Relaxed crystal structures

MnFe3(PO4)4 (Pc), relaxed in r2SCAN+U:
{"group": "Pc", "cell": {"a": 7.572, "b": 9.8, "c": 7.562, "beta": 101.16}, "sites": [["Mn", "2a", 0.0092, 0.0339, 0.009], ["Fe", "2a", 0.2013, 0.4759, 0.6955], ["Fe", "2a", 0.5038, 0.025, 0.4919], ["Fe", "2a", 0.7018, 0.4752, 0.1974], ["P", "2a", 0.2745, 0.1525, 0.7664], ["P", "2a", 0.4248, 0.3447, 0.4199], ["P", "2a", 0.7751, 0.1556, 0.2721], ["P", "2a", 0.9261, 0.343, 0.921], ["O", "2a", 0.0813, 0.3671, 0.0766], ["O", "2a", 0.1159, 0.1265, 0.6119], ["O", "2a", 0.249, 0.0811, 0.9437], ["O", "2a", 0.25, 0.4214, 0.4477], ["O", "2a", 0.3011, 0.3046, 0.7915], ["O", "2a", 0.3912, 0.1937, 0.39], ["O", "2a", 0.4499, 0.0795, 0.7377], ["O", "2a", 0.4538, 0.4193, 0.2441], ["O", "2a", 0.5805, 0.3696, 0.5749], ["O", "2a", 0.621, 0.1318, 0.1141], ["O", "2a", 0.7424, 0.0838, 0.4464], ["O", "2a", 0.7503, 0.4165, 0.9491], ["O", "2a", 0.8053, 0.3081, 0.3015], ["O", "2a", 0.8969, 0.19, 0.8908], ["O", "2a", 0.9511, 0.0832, 0.2436], ["O", "2a", 0.9539, 0.4168, 0.7449]]}

BiMnO(PO4) (P-1), relaxed in r2SCAN+U:
{"group": "P-1", "cell": {"a": 6.748, "b": 6.793, "c": 5.322, "alpha": 107.35, "beta": 97.8, "gamma": 110.27}, "sites": [["Bi", "2i", 0.7304, -0.0471, 0.3949], ["Mn", "2i", 0.1281, 0.2915, 0.1701], ["P", "2i", 0.3247, 0.6212, 0.8348], ["O", "2i", 0.0002, 0.9549, 0.2374], ["O", "2i", 0.2815, 0.3951, 0.6063], ["O", "2i", 0.2715, 0.5893, 0.0941], ["O", "2i", 0.176, 0.722, 0.7206], ["O", "2i", 0.5695, 0.7833, 0.9048]]}

Bi3Ni2MnO3(PO4)3 (P-1), relaxed in r2SCAN+U:
{"group": "P-1", "cell": {"a": 6.632, "b": 6.721, "c": 15.718, "alpha": 106.36, "beta": 97.15, "gamma": 111.5}, "sites": [["Bi", "2i", 0.7206, 0.9459, 0.1326], ["Bi", "2i", 0.7258, 0.955, 0.4658], ["Bi", "2i", 0.7292, 0.9487, 0.7941], ["Mn", "2i", 0.1283, 0.2879, 0.0565], ["Ni", "2i", 0.1297, 0.2702, 0.3908], ["Ni", "2i", 0.1384, 0.2702, 0.7204], ["P", "2i", 0.3117, 0.6155, 0.2832], ["P", "2i", 0.318, 0.6125, 0.6104], ["P", "2i", 0.3275, 0.623, 0.9389], ["O", "2i", -0.0013, 0.9505, 0.0813], ["O", "2i", 0.0005, 0.9559, 0.4111], ["O", "2i", 0.0101, 0.9569, 0.7419], ["O", "2i", 0.2691, 0.3935, 0.2047], ["O", "2i", 0.2707, 0.3903, 0.5311], ["O", "2i", 0.2863, 0.3998, 0.8615], ["O", "2i", 0.2775, 0.5834, 0.0267], ["O", "2i", 0.2674, 0.574, 0.3711], ["O", "2i", 0.2759, 0.5694, 0.6982], ["O", "2i", 0.1604, 0.7219, 0.2497], ["O", "2i", 0.1678, 0.7228, 0.5796], ["O", "2i", 0.1728, 0.7225, 0.9032], ["O", "2i", 0.5624, 0.7854, 0.3031], ["O", "2i", 0.5693, 0.7814, 0.6303], ["O", "2i", 0.5756, 0.7952, 0.9624]]}

Ag2Ni4Mn3Fe(PO4)6 (C2), relaxed in r2SCAN+U:
{"group": "C2", "cell": {"a": 11.923, "b": 12.425, "c": 6.45, "beta": 114.79}, "sites": [["Ag", "2a", 0, 0.9841, 0], ["Ag", "2b", 0, 0.0188, 0.5], ["Mn", "4c", 0.5093, 0.0037, 0.7478], ["Mn", "2a", 0, 0.2591, 0], ["Fe", "2b", 0, 0.7507, 0.5], ["Ni", "4c", 0.2794, 0.6616, 0.1188], ["Ni", "4c", 0.7208, 0.3388, 0.3842], ["P", "2a", 0, 0.7098, 0], ["P", "2b", 0, 0.2912, 0.5], ["P", "4c", 0.2368, 0.8922, 0.8833], ["P", "4c", 0.7608, 0.1079, 0.6188], ["O", "4c", 0.4553, 0.7198, 0.2859], ["O", "4c", 0.5434, 0.2807, 0.2149], ["O", "4c", 0.0968, 0.63, 0.9865], ["O", "4c", 0.9048, 0.3715, 0.5193], ["O", "4c", 0.3278, 0.6659, 0.8495], ["O", "4c", 0.6701, 0.3334, 0.6518], ["O", "4c", 0.1225, 0.4073, 0.0538], ["O", "4c", 0.8801, 0.5937, 0.4392], ["O", "4c", 0.2253, 0.8233, 0.0711], ["O", "4c", 0.7716, 0.1771, 0.4306], ["O", "4c", 0.3263, 0.5019, 0.1358], ["O", "4c", 0.677, 0.4982, 0.3666]]}

Ag2Ni4MnFePd2(PO4)6 (C2), relaxed in r2SCAN+U:
{"group": "C2", "cell": {"a": 11.976, "b": 12.62, "c": 6.487, "beta": 114.4}, "sites": [["Ag", "2a", 0, 0.9911, 0], ["Ag", "2b", 0, 0.0106, 0.5], ["Pd", "2a", 0, 0.5105, 0], ["Pd", "2b", 0, 0.4914, 0.5], ["Mn", "2a", 0, 0.2544, 0], ["Fe", "2b", 0, 0.7513, 0.5], ["Ni", "4c", 0.2809, 0.6605, 0.1206], ["Ni", "4c", 0.7191, 0.3399, 0.3793], ["P", "2a", 0, 0.7213, 0], ["P", "2b", 0, 0.2793, 0.5], ["P", "4c", 0.2369, 0.8892, 0.8815], ["P", "4c", 0.7605, 0.1117, 0.6165], ["O", "4c", 0.4607, 0.7102, 0.2879], ["O", "4c", 0.5389, 0.2902, 0.2121], ["O", "4c", 0.0995, 0.6394, 1.005], ["O", "4c", 0.9009, 0.3612, 0.4967], ["O", "4c", 0.3294, 0.6643, 0.8505], ["O", "4c", 0.6678, 0.3355, 0.6477], ["O", "4c", 0.1236, 0.3914, 0.0629], ["O", "4c", 0.8793, 0.6117, 0.4409], ["O", "4c", 0.2229, 0.8205, 0.0655], ["O", "4c", 0.7766, 0.1804, 0.4342], ["O", "4c", 0.3186, 0.4999, 0.1302], ["O", "4c", 0.6857, 0.5005, 0.3742]]}

Ag2Ni2Mn3FePd2(PO4)6 (C2), relaxed in r2SCAN+U:
{"group": "C2", "cell": {"a": 11.996, "b": 12.853, "c": 6.558, "beta": 114.72}, "sites": [["Ag", "2a", 0, 0.9967, 0], ["Ag", "2b", 0, 0.0128, 0.5], ["Pd", "2a", 0, 0.506, 0], ["Pd", "2b", 0, 0.4895, 0.5], ["Mn", "2a", 0, 0.2568, 0], ["Fe", "2b", 0, 0.7409, 0.5], ["Ni", "4c", 0.2813, 0.6607, 0.1226], ["Mn", "4c", 0.7135, 0.3456, 0.3785], ["P", "2a", 0, 0.7136, 0], ["P", "2b", 0, 0.2801, 0.5], ["P", "4c", 0.2329, 0.8894, 0.8797], ["P", "4c", 0.7623, 0.1148, 0.6195], ["O", "4c", 0.4605, 0.713, 0.2883], ["O", "4c", 0.5341, 0.2801, 0.2093], ["O", "4c", 0.1015, 0.633, 0.0145], ["O", "4c", 0.9017, 0.3614, 0.4948], ["O", "4c", 0.3272, 0.6684, 0.8509], ["O", "4c", 0.6569, 0.3411, 0.6456], ["O", "4c", 0.128, 0.3902, 0.0748], ["O", "4c", 0.8783, 0.6095, 0.4411], ["O", "4c", 0.2222, 0.8196, 0.0607], ["O", "4c", 0.7788, 0.1803, 0.4387], ["O", "4c", 0.3177, 0.4997, 0.1213], ["O", "4c", 0.6797, 0.5069, 0.3651]]}

Ag2Ni3Mn3FePd(PO4)6 (C2), relaxed in r2SCAN+U:
{"group": "C2", "cell": {"a": 11.949, "b": 12.844, "c": 6.526, "beta": 114.37}, "sites": [["Ag", "2a", 0, 0.9981, 0], ["Ag", "2b", 0, 0.0167, 0.5], ["Pd", "2a", 0, 0.502, 0], ["Fe", "2b", 0, 0.4972, 0.5], ["Mn", "2a", 0, 0.2569, 0], ["Ni", "2b", 0, 0.741, 0.5], ["Ni", "4c", 0.2832, 0.6607, 0.1287], ["Mn", "4c", 0.713, 0.3458, 0.3792], ["P", "2a", 0, 0.7081, 0], ["P", "2b", 0, 0.2864, 0.5], ["P", "4c", 0.2293, 0.8878, 0.877], ["P", "4c", 0.7636, 0.1157, 0.6256], ["O", "4c", 0.4587, 0.7175, 0.2887], ["O", "4c", 0.5317, 0.2729, 0.212], ["O", "4c", 0.1033, 0.6278, 0.0201], ["O", "4c", 0.9027, 0.366, 0.5027], ["O", "4c", 0.3301, 0.6684, 0.8574], ["O", "4c", 0.6531, 0.3389, 0.643], ["O", "4c", 0.1313, 0.3888, 0.078], ["O", "4c", 0.8758, 0.6089, 0.4245], ["O", "4c", 0.2189, 0.8187, 0.0603], ["O", "4c", 0.7773, 0.1806, 0.441], ["O", "4c", 0.3208, 0.4985, 0.1245], ["O", "4c", 0.6786, 0.5076, 0.3629]]}

Ag2Ni3Mn3FePd(AsO4)2(PO4)4 (C2), relaxed in r2SCAN+U:
{"group": "C2", "cell": {"a": 11.96, "b": 12.876, "c": 6.605, "beta": 113.86}, "sites": [["Ag", "2a", 0, 0.9998, 0], ["Ag", "2b", 0, 0.0115, 0.5], ["Pd", "2a", 0, 0.4992, 0], ["Fe", "2b", 0, 0.5006, 0.5], ["Mn", "2a", 0, 0.2545, 0], ["Ni", "2b", 0, 0.7447, 0.5], ["Ni", "4c", 0.2826, 0.656, 0.1214], ["Mn", "4c", 0.7145, 0.3495, 0.3847], ["As", "2a", 0, 0.7135, 0], ["As", "2b", 0, 0.2806, 0.5], ["P", "4c", 0.2298, 0.8852, 0.8856], ["P", "4c", 0.7638, 0.1175, 0.6182], ["O", "4c", 0.4578, 0.7044, 0.2732], ["O", "4c", 0.5349, 0.2838, 0.2302], ["O", "4c", 0.1067, 0.6205, 0.0116], ["O", "4c", 0.9007, 0.3728, 0.5137], ["O", "4c", 0.3281, 0.6679, 0.8487], ["O", "4c", 0.6575, 0.3394, 0.6517], ["O", "4c", 0.1299, 0.3862, 0.0599], ["O", "4c", 0.8759, 0.6117, 0.4357], ["O", "4c", 0.2156, 0.8134, 0.0614], ["O", "4c", 0.7803, 0.1834, 0.4382], ["O", "4c", 0.3209, 0.4947, 0.1098], ["O", "4c", 0.6791, 0.5098, 0.3747]]}

Ag2Ni3Mn3FePd(AsO4)2(PO4)4 (C2), relaxed in r2SCAN:
{"group": "C2", "cell": {"a": 11.928, "b": 12.831, "c": 6.589, "beta": 113.76}, "sites": [["Ag", "2a", 0, 0.9991, 0], ["Ag", "2b", 0, 0.0113, 0.5], ["Pd", "2a", 0, 0.4993, 0], ["Fe", "2b", 0, 0.5012, 0.5], ["Mn", "2a", 0, 0.2543, 0], ["Ni", "2b", 0, 0.7445, 0.5], ["Ni", "4c", 0.2824, 0.6564, 0.1225], ["Mn", "4c", 0.7149, 0.3497, 0.3839], ["As", "2a", 0, 0.7143, 0], ["As", "2b", 0, 0.2818, 0.5], ["P", "4c", 0.2297, 0.8849, 0.8841], ["P", "4c", 0.764, 0.1174, 0.6185], ["O", "4c", 0.4579, 0.7059, 0.2719], ["O", "4c", 0.5359, 0.2848, 0.232], ["O", "4c", 0.1073, 0.6213, 0.0121], ["O", "4c", 0.899, 0.375, 0.5071], ["O", "4c", 0.3283, 0.6676, 0.8499], ["O", "4c", 0.6575, 0.3387, 0.6498], ["O", "4c", 0.1301, 0.3853, 0.063], ["O", "4c", 0.876, 0.6112, 0.4363], ["O", "4c", 0.2151, 0.8134, 0.0611], ["O", "4c", 0.7809, 0.1843, 0.439], ["O", "4c", 0.3211, 0.4949, 0.1114], ["O", "4c", 0.6788, 0.5095, 0.3757]]}

Ag2Ni3Mn3FePt(AsO4)2(PO4)4 (C2), relaxed in r2SCAN+U:
{"group": "C2", "cell": {"a": 11.939, "b": 12.905, "c": 6.602, "beta": 113.69}, "sites": [["Ag", "2a", 0, 1.001, 0], ["Ag", "2b", 0, 0.0119, 0.5], ["Pt", "2a", 0, 0.4999, 0], ["Fe", "2b", 0, 0.4998, 0.5], ["Mn", "2a", 0, 0.2529, 0], ["Ni", "2b", 0, 0.7444, 0.5], ["Ni", "4c", 0.2829, 0.656, 0.1227], ["Mn", "4c", 0.7147, 0.3501, 0.3848], ["As", "2a", 0, 0.7158, 0], ["As", "2b", 0, 0.2798, 0.5], ["P", "4c", 0.2305, 0.8852, 0.8865], ["P", "4c", 0.7633, 0.1178, 0.6186], ["O", "4c", 0.4582, 0.7034, 0.2738], ["O", "4c", 0.5343, 0.2854, 0.2303], ["O", "4c", 0.1067, 0.6217, 0.0146], ["O", "4c", 0.9005, 0.3716, 0.5127], ["O", "4c", 0.3281, 0.6678, 0.8493], ["O", "4c", 0.6589, 0.3397, 0.6529], ["O", "4c", 0.1281, 0.3854, 0.0566], ["O", "4c", 0.8763, 0.6126, 0.4337], ["O", "4c", 0.2157, 0.8133, 0.0613], ["O", "4c", 0.78, 0.1835, 0.4387], ["O", "4c", 0.3192, 0.4947, 0.1083], ["O", "4c", 0.6797, 0.5103, 0.3746]]}

Ag2Ni3Mn3FePt(AsO4)2(PO4)4 (P2), relaxed in r2SCAN+U:
{"group": "P2", "cell": {"a": 11.988, "b": 12.71, "c": 6.571, "beta": 114.54}, "sites": [["Ag", "1a", 0, 0.9966, 0], ["Ag", "1b", 0, 0.0039, 0.5], ["Ag", "1c", 0.5, 0.4927, 0], ["Ag", "1d", 0.5, 0.5072, 0.5], ["Pt", "1a", 0, 0.5061, 0], ["Pt", "1b", 0, 0.4908, 0.5], ["Mn", "2e", 0.5136, 0.0019, 0.748], ["Mn", "1a", 0, 0.2495, 0], ["Mn", "1b", 0, 0.7472, 0.5], ["Mn", "1c", 0.5, 0.7594, 0], ["Mn", "1d", 0.5, 0.2443, 0.5], ["Ni", "2e", 0.2808, 0.6565, 0.1174], ["Ni", "2e", 0.7187, 0.3419, 0.38], ["Ni", "2e", 0.7772, 0.1565, 0.1032], ["Fe", "2e", 0.2234, 0.8455, 0.3974], ["As", "1a", 0, 0.7263, 0], ["As", "1b", 0, 0.2701, 0.5], ["As", "1c", 0.5, 0.2171, 0], ["As", "1d", 0.5, 0.7813, 0.5], ["P", "2e", 0.2374, 0.89, 0.9015], ["P", "2e", 0.7593, 0.1111, 0.5998], ["P", "2e", 0.7377, 0.3864, 0.887], ["P", "2e", 0.2633, 0.6112, 0.6143], ["O", "2e", 0.4558, 0.7053, 0.2701], ["O", "2e", 0.5433, 0.2943, 0.2284], ["O", "2e", 0.9588, 0.1944, 0.2704], ["O", "2e", 0.0407, 0.8016, 0.2293], ["O", "2e", 0.1022, 0.6313, -0.0035], ["O", "2e", 0.898, 0.3654, 0.5043], ["O", "2e", 0.5974, 0.1271, 0.9683], ["O", "2e", 0.4061, 0.8737, 0.5379], ["O", "2e", 0.3278, 0.6653, 0.8447], ["O", "2e", 0.6708, 0.336, 0.6531], ["O", "2e", 0.8216, 0.164, 0.8309], ["O", "2e", 0.1721, 0.8399, 0.6693], ["O", "2e", 0.1205, 0.386, 0.0454], ["O", "2e", 0.8789, 0.6111, 0.4561], ["O", "2e", 0.6214, 0.903, 0.0299], ["O", "2e", 0.3814, 0.0944, 0.4621], ["O", "2e", 0.2233, 0.8163, 0.0768], ["O", "2e", 0.7706, 0.1826, 0.4185], ["O", "2e", 0.7202, 0.3162, 0.0637], ["O", "2e", 0.2832, 0.6782, 0.4366], ["O", "2e", 0.3156, 0.4967, 0.1204], ["O", "2e", 0.6824, 0.5005, 0.37], ["O", "2e", 0.8204, 0.9981, 0.098], ["O", "2e", 0.1781, 0.0059, 0.3972]]}

Ag2Ni3Mn3FePt(AsO4)2(PO4)4 (P1), relaxed in r2SCAN+U:
{"group": "P1", "cell": {"a": 8.783, "b": 8.769, "c": 6.587, "alpha": 106.23, "beta": 105.92, "gamma": 93.52}, "sites": [["Ag", "1a", 0.0021, 0.9985, -0.0047], ["Ag", "1a", 0.9939, 0.0128, 0.4964], ["Pt", "1a", 0.494, 0.5089, 0.0028], ["Fe", "1a", 0.501, 0.4943, 0.4979], ["Mn", "1a", 0.7498, 0.2529, 0.0066], ["Mn", "1a", 0.256, 0.748, 0.5002], ["Mn", "1a", 0.928, 0.6276, 0.6049], ["Ni", "1a", 0.6227, 0.938, 0.1166], ["Ni", "1a", 0.0623, 0.376, 0.8811], ["Ni", "1a", 0.3751, 0.0642, 0.3883], ["As", "1a", 0.275, 0.7297, 0.001], ["As", "1a", 0.7182, 0.2701, 0.5022], ["P", "1a", 0.3517, 0.1279, 0.8946], ["P", "1a", 0.8756, 0.6512, 0.1061], ["P", "1a", 0.646, 0.8805, 0.6141], ["P", "1a", 0.1242, 0.3459, 0.3826], ["O", "1a", 0.7578, 0.1542, 0.276], ["O", "1a", 0.8409, 0.2404, 0.7296], ["O", "1a", 0.2396, 0.8421, 0.2302], ["O", "1a", 0.1641, 0.7635, 0.772], ["O", "1a", 0.4724, 0.7344, -0.0013], ["O", "1a", 0.2669, 0.531, 1.0008], ["O", "1a", 0.5274, 0.2658, 0.5191], ["O", "1a", 0.7254, 0.4608, 0.4844], ["O", "1a", 0.6606, 0.9955, 0.8458], ["O", "1a", 0.0067, 0.3357, 0.1546], ["O", "1a", 0.3372, 0.014, 0.662], ["O", "1a", 0.9934, 0.6715, 0.3369], ["O", "1a", 0.734, 0.5111, 0.0461], ["O", "1a", 0.4929, 0.2708, 0.9691], ["O", "1a", 0.2677, 0.4799, 0.4378], ["O", "1a", 0.5177, 0.7324, 0.5603], ["O", "1a", 0.4028, 0.0376, 0.0686], ["O", "1a", 0.9635, 0.5949, 0.931], ["O", "1a", 0.5883, 0.9616, 0.432], ["O", "1a", 0.0424, 0.3966, 0.5646], ["O", "1a", 0.8162, 0.8115, 0.1046], ["O", "1a", 0.1899, 0.1852, 0.8897], ["O", "1a", 0.1757, 0.1791, 0.368], ["O", "1a", 0.812, 0.8336, 0.6157]]}
